Relaxed structures from a DFT study of interstitial O in Al7BN8 (Cm)

They can include metastable forms and reference structures, such as a clean host or a free molecule. Learned potentials proposed many of the starting structures, and made any amorphous part.

A periodic cell (Al42B6N48O, charge +4), relaxed in HSE06:
97
Lattice="9.7657 0 0.0055 4.8829 -9.1373 0.0027 -0.0177 0 -10.5579" pbc="T T T"
N 8.015 -3.089 -10.551
Al 5.023 -0.03 -10.553
Al 9.882 -3.099 -10.535
Al 7.179 -7.642 -10.239
Al 12.316 -7.721 -9.873
N 5.459 -7.681 -9.669
N 10.432 -7.616 -9.669
Al 12.227 -4.669 -9.657
Al 7.34 -4.545 -9.664
Al 2.494 -1.611 -9.738
N 5.5 -1.583 -9.683
Al 7.365 -1.602 -9.698
N 5.454 -4.574 -9.628
N 10.362 -4.637 -9.616
N 10.392 -1.536 -9.606
O 3.204 -1.913 -8.078
N 12.734 -7.924 -8.03
N 8.145 -8.369 -7.932
Al 4.814 -7.644 -7.925
Al 10.802 -7.593 -7.881
N 7.993 -7.283 -7.894
Al 4.9 -4.61 -7.874
Al 9.811 -4.559 -7.868
Al 5.01 -1.618 -7.924
Al 9.779 -1.636 -7.88
N 7.908 -4.399 -7.815
N 7.895 -1.791 -7.812
N 3 -4.784 -7.74
N 5.471 -6.174 -7.021
Al 2.49 -3.131 -6.993
N 5.7 -3.117 -7.02
B 7.34 -3.077 -7.033
N 10.434 -3.062 -6.983
Al 7.381 -0.248 -6.976
N 5.497 -0.053 -7.03
N 10.638 -6.009 -6.934
N 0.746 -0.048 -6.914
Al 7.209 -5.724 -6.829
B 12.114 -5.714 -6.74
B 1.94 -0.089 -6.28
N 12.703 -6.068 -5.388
N 7.84 -3.082 -5.413
Al 4.83 -6.119 -5.264
N 7.962 -6.12 -5.253
N 3.108 -3.064 -5.28
Al 4.993 -3.086 -5.27
Al 9.733 -3.077 -5.266
N 2.9 -0.038 -5.321
Al 4.892 -0.038 -5.299
Al 9.837 -6.107 -5.219
N 7.903 -0.037 -5.247
Al 9.7 -0.036 -5.07
N 10.3 -7.67 -4.374
Al 12.174 -7.665 -4.358
N 5.482 -4.634 -4.376
Al 7.31 -1.556 -4.353
N 5.436 -1.534 -4.378
N 5.438 -7.614 -4.342
Al 7.304 -7.531 -4.262
Al 7.359 -4.589 -4.32
N 10.346 -4.565 -4.344
Al 2.456 -4.53 -4.32
Al 2.45 -1.685 -4.275
N 10.349 -1.58 -4.335
Al 9.831 -7.647 -2.567
Al 4.938 -4.592 -2.588
Al 9.822 -4.618 -2.561
Al 4.955 -1.586 -2.581
N 7.899 -1.448 -2.555
N 12.777 -7.784 -2.549
Al 4.918 -7.653 -2.546
N 7.904 -7.524 -2.485
N 7.902 -4.744 -2.524
N 3.022 -4.475 -2.527
N 3.041 -1.739 -2.514
Al 9.81 -1.574 -2.548
B 7.335 -6.058 -1.764
Al 2.513 -0.115 -1.774
B 7.332 -0.088 -1.775
N 5.697 -0.048 -1.762
N 5.711 -6.121 -1.735
N 10.415 -6.131 -1.723
Al 12.247 -6.126 -1.734
B 2.45 -3.136 -1.711
N 5.544 -3.096 -1.734
Al 7.375 -3.084 -1.705
N 10.586 -3.094 -1.726
N 0.676 -0.041 -1.727
N 7.883 -0.114 -0.255
N 7.883 -6.054 -0.176
N 2.971 -3.134 -0.173
Al 4.969 -6.081 -0.002
Al 9.788 -6.126 0
N 12.898 -6.133 -0.008
Al 4.874 -3.086 -0.03
N 3.142 -0.066 -0.003
Al 9.75 -0.094 -0.026

A periodic cell (Al42B6N48O, charge +2), relaxed in HSE06:
97
Lattice="9.7657 0 0.0055 4.8829 -9.1373 0.0027 -0.0177 0 -10.5579" pbc="T T T"
N 8.045 -9.088 -10.552
Al 5.041 -6.061 -10.537
N 12.933 -6.07 -10.547
Al 2.486 -1.517 -9.897
Al 7.418 -7.553 -9.718
N 10.421 -7.554 -9.686
Al 12.289 -7.556 -9.678
Al 2.501 -4.6 -9.672
Al 7.391 -4.482 -9.669
N 5.541 -1.522 -9.71
Al 7.428 -1.503 -9.739
N 5.545 -7.613 -9.599
N 10.385 -4.569 -9.637
N 5.509 -4.506 -9.638
N 10.391 -1.472 -9.629
O 8.144 -7.105 -8.1
N 3.049 -1.795 -8.05
Al 9.916 -7.493 -7.928
Al 4.966 -4.574 -7.875
Al 9.838 -4.513 -7.872
Al 5.378 -1.523 -7.919
Al 9.778 -1.517 -7.868
Al 4.95 -7.556 -7.847
N 12.808 -7.462 -7.805
N 3.058 -4.756 -7.812
N 7.927 -4.287 -7.796
N 7.846 -1.56 -7.821
N 2.825 -0.592 -7.727
N 10.341 -9.071 -7.032
Al 12.241 -9.043 -6.965
N 5.582 -6.072 -6.999
B 12.243 -6.069 -7.004
N 10.626 -6.029 -7.015
Al 7.404 -5.899 -7.001
N 5.715 -3.056 -6.997
B 7.364 -3.027 -6.985
N 10.429 -2.993 -6.998
N 5.636 -9.115 -6.875
Al 2.471 -3.252 -6.922
B 2.176 -0.115 -6.507
N 12.754 -6.062 -5.414
N 7.863 -2.997 -5.421
N 7.799 -9.087 -5.271
Al 9.751 -9.098 -5.274
Al 4.884 -6.057 -5.281
N 8.021 -6.059 -5.289
Al 9.903 -6.051 -5.268
N 3.121 -3.009 -5.251
Al 5.003 -3.018 -5.25
Al 9.756 -3.007 -5.268
N 12.829 -9.097 -5.24
Al 4.898 -9.097 -5.127
N 10.357 -7.603 -4.374
Al 12.238 -7.594 -4.351
N 5.505 -4.561 -4.373
Al 7.386 -4.557 -4.379
Al 2.502 -4.527 -4.355
N 10.388 -4.506 -4.374
N 5.471 -1.46 -4.379
Al 7.35 -1.462 -4.358
N 5.473 -7.542 -4.333
Al 7.342 -7.476 -4.305
Al 2.461 -1.58 -4.276
N 10.358 -1.519 -4.329
Al 4.956 -7.58 -2.551
Al 9.855 -7.559 -2.584
N 7.936 -4.658 -2.552
Al 4.977 -4.532 -2.59
Al 9.852 -4.547 -2.592
Al 4.974 -1.501 -2.584
N 12.809 -7.716 -2.524
N 7.937 -7.42 -2.515
N 3.056 -4.416 -2.543
N 3.056 -1.627 -2.499
Al 9.837 -1.485 -2.546
N 7.925 -1.35 -2.529
N 10.616 -9.1 -1.763
B 12.243 -9.095 -1.751
N 5.574 -9.101 -1.714
Al 7.412 -9.076 -1.731
N 5.731 -6.053 -1.736
N 10.456 -6.05 -1.735
Al 12.291 -6.062 -1.707
B 7.364 -6.031 -1.73
B 2.481 -3.06 -1.746
N 5.569 -3.017 -1.744
Al 7.404 -3.016 -1.732
N 10.614 -3.022 -1.742
N 12.797 -9.091 -0.153
N 7.884 -6.022 -0.186
N 3.008 -3.076 -0.209
Al 4.924 -9.091 0
Al 9.945 -9.095 -0.015
Al 9.787 -6.051 -0.03
Al 4.912 -3.037 -0.038
N 8.057 -3.012 -0.01
Al 9.921 -3.033 0.005

A periodic cell (Al42B6N48O, charge +3, net moment 1 μB), relaxed in DD-RSH-CAM:
97
Lattice="9.7657 0 0.0055 4.8829 -9.1373 0.0027 -0.0177 0 -10.5579" pbc="T T T"
Al 9.883 -3.093 -10.533
N 3.126 -0.054 -10.545
Al 5.016 -0.029 -10.549
Al 7.275 -7.622 -10.027
Al 12.314 -7.718 -9.864
N 5.471 -7.675 -9.661
N 10.424 -7.611 -9.675
Al 12.229 -4.67 -9.66
Al 7.342 -4.546 -9.675
Al 2.496 -1.601 -9.737
N 5.504 -1.583 -9.685
Al 7.37 -1.602 -9.693
N 5.456 -4.579 -9.631
N 10.362 -4.636 -9.621
N 10.391 -1.534 -9.603
N 7.837 -7.382 -8.067
O 3.217 -1.931 -8.088
N 12.719 -7.931 -8.032
Al 4.81 -7.667 -7.911
Al 10.761 -7.604 -7.881
Al 4.915 -4.619 -7.868
Al 9.81 -4.558 -7.871
Al 5.011 -1.616 -7.928
Al 9.797 -1.612 -7.859
N 7.905 -4.427 -7.818
N 7.9 -1.791 -7.809
N 3.005 -4.776 -7.738
N 7.778 -8.457 -7.647
N 5.468 -6.176 -7.021
Al 2.49 -3.124 -6.991
N 5.701 -3.113 -7.02
B 7.338 -3.09 -7.023
N 10.435 -3.065 -6.987
Al 7.372 -0.247 -6.969
N 5.481 -0.059 -7.022
N 10.644 -6.01 -6.938
Al 7.25 -5.841 -6.897
N 0.748 -0.049 -6.884
B 12.117 -5.707 -6.739
B 7.002 -9.076 -6.468
N 12.71 -6.058 -5.39
N 7.842 -3.085 -5.418
Al 4.841 -6.116 -5.269
N 7.961 -6.135 -5.271
N 3.107 -3.05 -5.278
Al 4.994 -3.078 -5.265
Al 9.735 -3.078 -5.269
N 2.889 -0.048 -5.278
Al 4.864 -0.032 -5.285
N 7.932 -0.038 -5.251
Al 9.838 -6.114 -5.223
Al 9.758 -0.043 -5.12
N 10.323 -7.667 -4.376
Al 12.195 -7.673 -4.365
N 5.48 -4.627 -4.379
N 10.349 -4.57 -4.351
N 5.449 -1.529 -4.376
Al 7.325 -1.546 -4.356
N 5.438 -7.61 -4.345
Al 7.307 -7.553 -4.27
Al 7.357 -4.607 -4.347
Al 2.46 -4.517 -4.322
Al 2.437 -1.648 -4.285
N 10.339 -1.593 -4.332
Al 4.924 -7.656 -2.557
Al 9.837 -7.641 -2.574
Al 4.947 -4.589 -2.593
Al 9.823 -4.614 -2.569
Al 4.951 -1.581 -2.584
Al 9.813 -1.564 -2.555
N 7.901 -1.448 -2.55
N 12.781 -7.777 -2.548
N 7.913 -7.522 -2.499
N 7.905 -4.734 -2.541
N 3.028 -4.472 -2.529
N 3.034 -1.722 -2.506
B 7.337 -6.073 -1.754
B 7.336 -0.087 -1.769
N 5.699 -0.044 -1.756
N 5.705 -6.117 -1.746
N 10.42 -6.125 -1.726
Al 12.251 -6.122 -1.732
B 2.452 -3.116 -1.717
N 5.542 -3.091 -1.733
Al 7.372 -3.085 -1.714
N 10.583 -3.089 -1.724
Al 2.505 -0.08 -1.743
N 0.671 -0.04 -1.734
N 7.872 -6.06 -0.202
N 2.976 -3.128 -0.168
N 7.895 -0.11 -0.245
Al 4.992 -6.099 -0.006
Al 9.781 -6.12 -0.01
N 12.907 -6.133 -0.005
Al 4.88 -3.089 -0.03
N 8.032 -3.087 0.002
Al 9.777 -0.072 -0.026

A periodic cell (Al42B6N48O, charge +2, net moment 2 μB), relaxed in DD-RSH-CAM:
97
Lattice="9.7657 0 0.0055 4.8829 -9.1373 0.0027 -0.0177 0 -10.5579" pbc="T T T"
Al 4.9 -9.086 -10.551
N 8.034 -9.093 -10.527
Al 5.033 -6.054 -10.536
Al 9.898 -3.029 -10.547
Al 2.467 -1.526 -9.882
N 10.413 -7.552 -9.688
Al 12.281 -7.555 -9.679
Al 7.412 -7.535 -9.726
Al 2.505 -4.601 -9.676
Al 7.393 -4.475 -9.669
N 5.554 -1.52 -9.71
Al 7.425 -1.502 -9.718
N 5.542 -7.605 -9.598
N 10.392 -4.562 -9.64
N 5.513 -4.503 -9.64
N 10.396 -1.466 -9.618
O 8.129 -7.158 -8.093
N 3.258 -1.791 -8.042
Al 9.914 -7.507 -7.927
Al 4.984 -4.573 -7.873
Al 9.846 -4.506 -7.875
Al 5.269 -1.553 -7.92
Al 9.784 -1.51 -7.858
Al 4.931 -7.542 -7.849
N 12.796 -7.464 -7.803
N 3.067 -4.753 -7.819
N 7.941 -4.313 -7.8
N 7.876 -1.569 -7.819
N 2.871 -0.652 -7.669
N 10.351 -9.084 -7.041
Al 12.235 -9.068 -6.972
N 5.584 -6.074 -6.998
B 12.238 -6.078 -7.006
N 10.618 -6.031 -7.018
Al 7.408 -5.921 -7.007
N 5.75 -3.061 -7
B 7.363 -3.041 -6.985
N 10.448 -2.986 -6.999
N 5.6 -9.085 -6.859
Al 2.479 -3.251 -6.946
B 2.116 -0.073 -6.526
N 12.753 -6.065 -5.414
N 7.873 -3.002 -5.415
N 7.773 -9.088 -5.302
Al 9.745 -9.098 -5.292
Al 4.884 -6.055 -5.28
N 8.017 -6.064 -5.291
Al 9.899 -6.048 -5.267
N 3.126 -3.006 -5.272
Al 5.013 -3.019 -5.26
Al 9.76 -3.005 -5.268
N 12.82 -9.098 -5.239
Al 4.883 -9.088 -5.118
N 10.349 -7.603 -4.38
Al 12.228 -7.599 -4.354
N 5.507 -4.56 -4.374
Al 7.388 -4.558 -4.381
Al 2.506 -4.523 -4.363
N 10.393 -4.504 -4.375
N 5.463 -1.459 -4.385
Al 7.345 -1.462 -4.363
N 5.471 -7.537 -4.326
Al 7.339 -7.481 -4.306
Al 2.459 -1.575 -4.289
N 10.356 -1.515 -4.33
Al 9.854 -7.557 -2.589
Al 4.978 -4.526 -2.594
Al 9.852 -4.543 -2.595
Al 4.973 -1.5 -2.59
N 12.806 -7.712 -2.526
Al 4.955 -7.578 -2.548
N 7.937 -7.432 -2.514
N 7.934 -4.656 -2.549
N 3.055 -4.412 -2.544
N 3.053 -1.62 -2.505
Al 9.839 -1.478 -2.548
N 7.926 -1.351 -2.531
N 10.608 -9.097 -1.761
N 5.569 -9.097 -1.705
Al 7.405 -9.078 -1.72
B 12.239 -9.096 -1.749
Al 12.284 -6.061 -1.712
N 5.727 -6.047 -1.732
B 7.361 -6.027 -1.73
N 10.451 -6.047 -1.738
B 2.479 -3.054 -1.746
N 5.568 -3.014 -1.746
Al 7.401 -3.011 -1.729
N 10.613 -3.016 -1.736
N 7.888 -6.016 -0.185
N 3.015 -3.067 -0.197
N 12.795 -9.091 -0.146
Al 9.945 -9.1 -0.008
N 12.945 -6.07 0.006
Al 9.792 -6.046 -0.032
Al 4.923 -3.028 -0.039
N 8.057 -3.005 -0.009

A periodic cell (Al42B6N48O, charge +1, net moment 1 μB), relaxed in DD-RSH-CAM:
97
Lattice="9.7657 0 0.0055 4.8829 -9.1373 0.0027 -0.0177 0 -10.5579" pbc="T T T"
Al 4.914 -9.096 -10.545
Al 5.041 -6.056 -10.531
N 12.931 -6.064 -10.543
Al 9.917 -3.017 -10.541
Al 2.516 -1.481 -9.751
Al 7.426 -7.566 -9.702
Al 12.287 -7.552 -9.674
N 10.421 -7.55 -9.689
Al 2.512 -4.58 -9.669
Al 7.396 -4.477 -9.669
N 5.565 -1.515 -9.708
Al 7.426 -1.506 -9.698
N 5.547 -7.606 -9.593
N 10.395 -4.563 -9.639
N 5.511 -4.5 -9.641
N 10.398 -1.468 -9.615
O 8.156 -7.098 -8.107
N 3.242 -1.84 -8.015
Al 9.914 -7.502 -7.929
Al 4.98 -4.566 -7.871
Al 9.855 -4.501 -7.869
Al 5.141 -1.555 -7.931
Al 9.801 -1.506 -7.851
Al 4.931 -7.556 -7.839
N 12.793 -7.469 -7.801
N 3.065 -4.756 -7.805
N 7.943 -4.297 -7.802
N 7.896 -1.578 -7.809
N 2.73 -0.567 -7.833
N 10.341 -9.088 -7.054
Al 12.225 -9.086 -6.98
N 5.589 -6.071 -7
B 12.241 -6.069 -7.007
N 10.622 -6.032 -7.016
Al 7.415 -5.903 -7.015
Al 2.512 -3.201 -6.953
N 5.75 -3.044 -7.01
B 7.363 -3.011 -7.003
N 10.455 -2.989 -6.99
N 5.569 -9.086 -6.848
B 2.129 -0.116 -6.593
N 12.757 -6.07 -5.404
N 7.875 -3.002 -5.407
N 7.775 -9.112 -5.333
Al 9.734 -9.108 -5.308
Al 4.887 -6.06 -5.28
N 8.017 -6.066 -5.294
Al 9.901 -6.054 -5.27
Al 5.013 -3.021 -5.266
Al 9.765 -3.009 -5.27
N 12.81 -9.103 -5.238
N 3.128 -3.024 -5.247
Al 4.879 -9.095 -5.122
N 10.343 -7.613 -4.381
Al 12.226 -7.603 -4.356
N 5.508 -4.563 -4.372
Al 7.389 -4.561 -4.381
Al 2.502 -4.527 -4.358
N 10.387 -4.513 -4.368
N 5.464 -1.461 -4.384
Al 7.345 -1.468 -4.361
N 5.471 -7.544 -4.325
Al 7.341 -7.504 -4.33
Al 2.461 -1.58 -4.3
N 10.354 -1.518 -4.323
Al 9.847 -7.565 -2.589
Al 4.975 -4.528 -2.59
Al 9.854 -4.546 -2.589
Al 4.97 -1.501 -2.591
N 12.809 -7.713 -2.525
Al 4.959 -7.581 -2.548
N 7.931 -7.436 -2.529
N 7.936 -4.657 -2.549
N 3.056 -4.418 -2.537
N 3.053 -1.622 -2.514
Al 9.84 -1.484 -2.543
N 7.926 -1.352 -2.528
N 10.619 -9.1 -1.765
N 5.571 -9.1 -1.707
Al 7.411 -9.091 -1.717
B 12.244 -9.097 -1.743
N 5.729 -6.051 -1.732
N 10.453 -6.055 -1.738
Al 12.29 -6.061 -1.705
B 7.362 -6.034 -1.726
B 2.482 -3.039 -1.724
N 5.569 -3.015 -1.744
Al 7.405 -3.011 -1.721
N 10.612 -3.02 -1.737
N 7.888 -6.027 -0.182
N 3.004 -3.037 -0.191
N 12.803 -9.091 -0.141
N 8.075 -9.088 0.001
Al 9.954 -9.101 -0.012
Al 9.791 -6.048 -0.029
Al 4.91 -3.015 -0.034
N 8.064 -3.006 -0.004

A periodic cell (Al42B6N48O), relaxed in DD-RSH-CAM:
97
Lattice="9.7657 0 0.0055 4.8829 -9.1373 0.0027 -0.0177 0 -10.5579" pbc="T T T"
N 8.048 -9.097 -10.509
N 12.925 -6.054 -10.545
Al 5.033 -6.045 -10.528
Al 7.412 -7.558 -9.697
N 10.418 -7.547 -9.692
Al 12.284 -7.547 -9.675
Al 2.518 -4.563 -9.663
Al 7.388 -4.473 -9.666
Al 2.476 -1.477 -9.656
N 5.612 -1.508 -9.71
Al 7.475 -1.51 -9.674
N 10.346 -1.479 -9.685
N 5.535 -7.596 -9.593
N 10.399 -4.563 -9.648
N 5.502 -4.488 -9.64
O 8.15 -7.128 -8.103
N 3.358 -1.944 -8.037
Al 9.918 -7.509 -7.927
Al 4.978 -4.536 -7.864
Al 9.858 -4.493 -7.876
Al 5.149 -1.548 -7.932
Al 4.914 -7.521 -7.83
N 12.78 -7.466 -7.806
N 3.062 -4.788 -7.798
N 7.954 -4.31 -7.811
N 7.958 -1.583 -7.799
Al 10 -1.434 -7.844
N 2.388 -0.88 -7.778
N 10.36 -9.083 -7.056
Al 12.257 -9.105 -6.984
B 12.239 -6.077 -7.023
N 5.589 -6.036 -7
N 10.614 -6.034 -7.021
Al 7.416 -5.91 -7.018
Al 2.534 -3.195 -6.979
N 5.792 -3.032 -7.009
B 7.394 -2.995 -7.014
N 10.471 -3.013 -6.993
N 5.51 -8.967 -6.821
B 2.097 -0.162 -6.627
N 12.758 -6.075 -5.399
N 7.891 -3.002 -5.397
N 7.782 -9.118 -5.345
Al 9.727 -9.111 -5.322
Al 4.891 -6.054 -5.28
N 8.017 -6.068 -5.294
Al 9.9 -6.052 -5.277
N 3.138 -3.025 -5.254
Al 5.023 -3.013 -5.279
Al 9.776 -3.001 -5.287
N 12.802 -9.099 -5.223
Al 4.871 -9.07 -5.119
N 10.336 -7.611 -4.381
Al 12.218 -7.6 -4.354
N 5.513 -4.554 -4.371
Al 7.393 -4.559 -4.385
Al 2.506 -4.523 -4.368
N 10.39 -4.512 -4.374
N 5.468 -1.459 -4.384
Al 7.35 -1.469 -4.359
N 5.475 -7.526 -4.31
Al 7.347 -7.522 -4.341
Al 2.471 -1.566 -4.321
N 10.359 -1.506 -4.335
Al 9.843 -7.565 -2.589
Al 4.974 -4.521 -2.591
Al 9.855 -4.543 -2.599
Al 4.966 -1.498 -2.594
Al 9.847 -1.478 -2.553
N 12.806 -7.707 -2.521
Al 4.961 -7.571 -2.545
N 7.93 -7.443 -2.52
N 7.936 -4.658 -2.55
N 3.058 -4.419 -2.542
N 3.051 -1.617 -2.515
N 7.928 -1.351 -2.524
N 10.609 -9.097 -1.76
N 10.609 -3.021 -1.754
N 5.572 -9.091 -1.714
Al 7.412 -9.1 -1.689
B 12.243 -9.092 -1.73
N 10.449 -6.052 -1.741
Al 12.287 -6.053 -1.706
N 5.727 -6.042 -1.726
B 7.361 -6.034 -1.726
B 2.48 -3.026 -1.718
N 5.562 -3.009 -1.742
Al 7.397 -3.009 -1.721
N 7.885 -6.025 -0.179
N 2.995 -3.021 -0.194
N 12.801 -9.081 -0.148
Al 4.923 -9.091 0.001
Al 9.954 -9.11 0.003
Al 9.79 -6.046 -0.028
Al 4.902 -2.988 -0.022
N 8.057 -3.02 -0.014
Al 9.923 -3.025 -0.002

A periodic cell (Al42B6N48O, charge -1, net moment 1 μB), relaxed in DD-RSH-CAM:
97
Lattice="9.7657 0 0.0055 4.8829 -9.1373 0.0027 -0.0177 0 -10.5579" pbc="T T T"
Al 4.898 -9.099 -10.543
N 8.023 -9.084 -10.523
Al 9.906 -9.113 -10.521
Al 5.042 -6.068 -10.548
Al 9.679 -6.083 -10.478
N 12.92 -6.059 -10.514
N 8.011 -3.064 -10.489
Al 4.893 -3.032 -10.534
Al 9.895 -3.02 -10.515
Al 7.417 -4.645 -9.657
N 5.533 -7.601 -9.627
N 10.427 -7.595 -9.642
Al 12.278 -7.557 -9.629
Al 7.44 -7.527 -9.637
Al 2.492 -4.578 -9.625
N 5.539 -4.533 -9.613
N 10.384 -4.548 -9.622
N 5.489 -1.528 -9.619
Al 7.373 -1.542 -9.62
N 10.373 -1.467 -9.621
Al 2.494 -1.445 -9.633
N 8.417 -6.037 -8.606
Al 4.994 -7.582 -7.851
Al 9.777 -7.531 -7.884
Al 9.757 -4.626 -7.859
N 12.843 -7.437 -7.776
N 3.068 -4.672 -7.782
Al 4.983 -4.526 -7.841
N 7.904 -1.539 -7.768
Al 9.82 -1.532 -7.84
N 3.009 -1.424 -7.779
Al 4.932 -1.442 -7.839
N 7.898 -7.939 -7.703
O 7.843 -4.051 -7.643
N 10.417 -9.064 -6.989
Al 12.251 -9.048 -6.959
Al 7.423 -6.13 -7.041
N 10.661 -6.067 -6.979
B 12.244 -6.059 -6.976
N 5.593 -6.049 -7.003
Al 2.467 -3.061 -6.971
N 10.383 -3.074 -6.997
N 5.687 -2.954 -6.986
B 2.42 -0.068 -6.971
N 0.802 -0.018 -6.991
B 7.318 -2.862 -6.944
N 12.78 -6.056 -5.367
N 7.855 -2.946 -5.369
N 2.972 -0.014 -5.375
Al 9.757 -9.096 -5.277
Al 4.904 -6.054 -5.284
Al 9.928 -6.061 -5.252
N 8.041 -6.039 -5.312
Al 9.757 -3.017 -5.266
Al 5.001 -9.118 -5.243
N 12.891 -9.091 -5.226
N 3.116 -3.022 -5.241
Al 4.993 -2.992 -5.245
N 5.506 -7.561 -4.375
Al 7.389 -7.558 -4.413
N 5.499 -4.546 -4.371
Al 7.381 -4.543 -4.409
N 10.386 -7.603 -4.339
Al 12.266 -7.604 -4.341
Al 2.499 -4.509 -4.347
N 10.386 -4.514 -4.339
Al 2.49 -1.538 -4.337
N 5.486 -1.453 -4.334
N 10.374 -1.524 -4.333
Al 7.368 -1.433 -4.325
Al 4.961 -7.6 -2.592
Al 9.847 -7.565 -2.559
N 7.926 -7.477 -2.596
N 7.925 -4.64 -2.589
Al 9.843 -4.563 -2.559
Al 4.959 -4.524 -2.588
Al 4.963 -1.506 -2.554
Al 9.849 -1.484 -2.552
N 12.81 -7.716 -2.498
N 3.042 -4.408 -2.504
N 3.044 -1.629 -2.495
N 7.929 -1.364 -2.483
N 5.683 -6.062 -1.786
B 7.34 -6.07 -1.805
N 5.561 -9.101 -1.711
Al 7.402 -9.088 -1.696
N 10.606 -9.112 -1.721
B 12.239 -9.115 -1.694
N 10.428 -6.063 -1.672
Al 12.266 -6.063 -1.667
B 2.469 -3.017 -1.7
N 5.558 -3.025 -1.701
Al 7.399 -3.04 -1.681
N 10.6 -3.017 -1.714
N 7.819 -6.075 -0.378
N 12.781 -9.123 -0.105
N 3.005 -3.018 -0.106

A periodic cell (Al42B6N48O, charge -2), relaxed in DD-RSH-CAM:
97
Lattice="9.7657 0 0.0055 4.8829 -9.1373 0.0027 -0.0177 0 -10.5579" pbc="T T T"
Al 9.868 -9.134 -10.529
Al 4.985 -6.095 -10.532
Al 9.745 -6.077 -10.543
N 12.87 -6.065 -10.519
Al 4.75 -3.046 -10.472
N 8.006 -3.046 -10.528
Al 9.902 -3.046 -10.547
N 3.104 -0.026 -10.524
Al 9.746 -0.015 -10.543
N 5.499 -4.578 -9.653
N 5.499 -1.513 -9.652
Al 7.344 -7.661 -9.631
N 5.459 -7.647 -9.633
N 10.342 -7.583 -9.63
Al 12.228 -7.569 -9.629
N 10.379 -4.582 -9.629
Al 2.534 -4.519 -9.587
Al 7.351 -4.537 -9.636
Al 2.535 -1.573 -9.586
Al 7.351 -1.555 -9.636
N 10.379 -1.51 -9.63
O 3.623 -3.045 -8.727
Al 4.803 -4.52 -7.901
Al 4.803 -1.572 -7.9
N 7.864 -7.661 -7.792
Al 9.776 -7.656 -7.847
Al 4.893 -7.574 -7.849
N 12.748 -7.567 -7.789
Al 9.847 -4.573 -7.848
N 7.913 -4.424 -7.79
N 7.912 -1.669 -7.789
Al 9.847 -1.519 -7.849
N 2.904 -4.938 -7.687
N 2.904 -1.154 -7.686
Al 2.54 -3.045 -7.112
N 5.623 -9.08 -6.989
B 7.271 -9.071 -6.977
B 12.154 -6.158 -6.975
N 10.507 -6.149 -6.986
N 5.481 -6.047 -7.004
Al 7.321 -6.042 -6.98
N 5.707 -3.046 -7.011
B 7.306 -3.046 -7.015
N 10.436 -3.046 -7.012
N 5.481 -0.044 -7.003
Al 7.321 -0.049 -6.98
N 7.815 -9.083 -5.357
N 12.698 -6.146 -5.354
N 7.852 -3.046 -5.38
Al 4.952 -9.119 -5.253
Al 4.829 -6.082 -5.287
N 3.113 -3.046 -5.322
Al 4.992 -3.046 -5.277
Al 9.749 -3.046 -5.303
Al 4.829 -0.01 -5.286
N 7.957 -6.08 -5.24
Al 9.835 -6.11 -5.25
N 7.957 -0.013 -5.24
N 5.462 -4.587 -4.351
Al 7.339 -4.589 -4.357
N 10.343 -4.552 -4.377
Al 2.464 -4.547 -4.425
Al 2.464 -1.545 -4.425
N 5.462 -1.506 -4.351
Al 7.339 -1.503 -4.357
N 10.343 -1.539 -4.378
N 10.329 -7.651 -4.34
Al 12.211 -7.664 -4.338
N 5.446 -7.578 -4.343
Al 7.329 -7.566 -4.34
Al 4.925 -7.625 -2.566
Al 9.807 -7.604 -2.562
Al 9.805 -4.582 -2.596
N 3.002 -4.462 -2.594
Al 4.92 -4.544 -2.57
N 3.002 -1.63 -2.594
Al 4.92 -1.548 -2.57
Al 9.806 -1.51 -2.596
N 12.771 -7.749 -2.494
N 7.888 -7.48 -2.496
N 7.887 -4.698 -2.512
N 7.888 -1.394 -2.512
B 2.413 -3.046 -1.784
N 10.526 -3.046 -1.788
N 10.566 -9.134 -1.731
B 12.203 -9.133 -1.703
N 5.683 -6.094 -1.734
B 7.319 -6.096 -1.706
N 10.404 -6.084 -1.714
Al 12.247 -6.067 -1.691
N 5.503 -3.046 -1.678
Al 7.343 -3.046 -1.675
N 0.638 -0.007 -1.721
Al 2.481 -0.025 -1.696
N 2.887 -3.046 -0.352
N 12.744 -9.131 -0.118
N 7.861 -6.098 -0.121
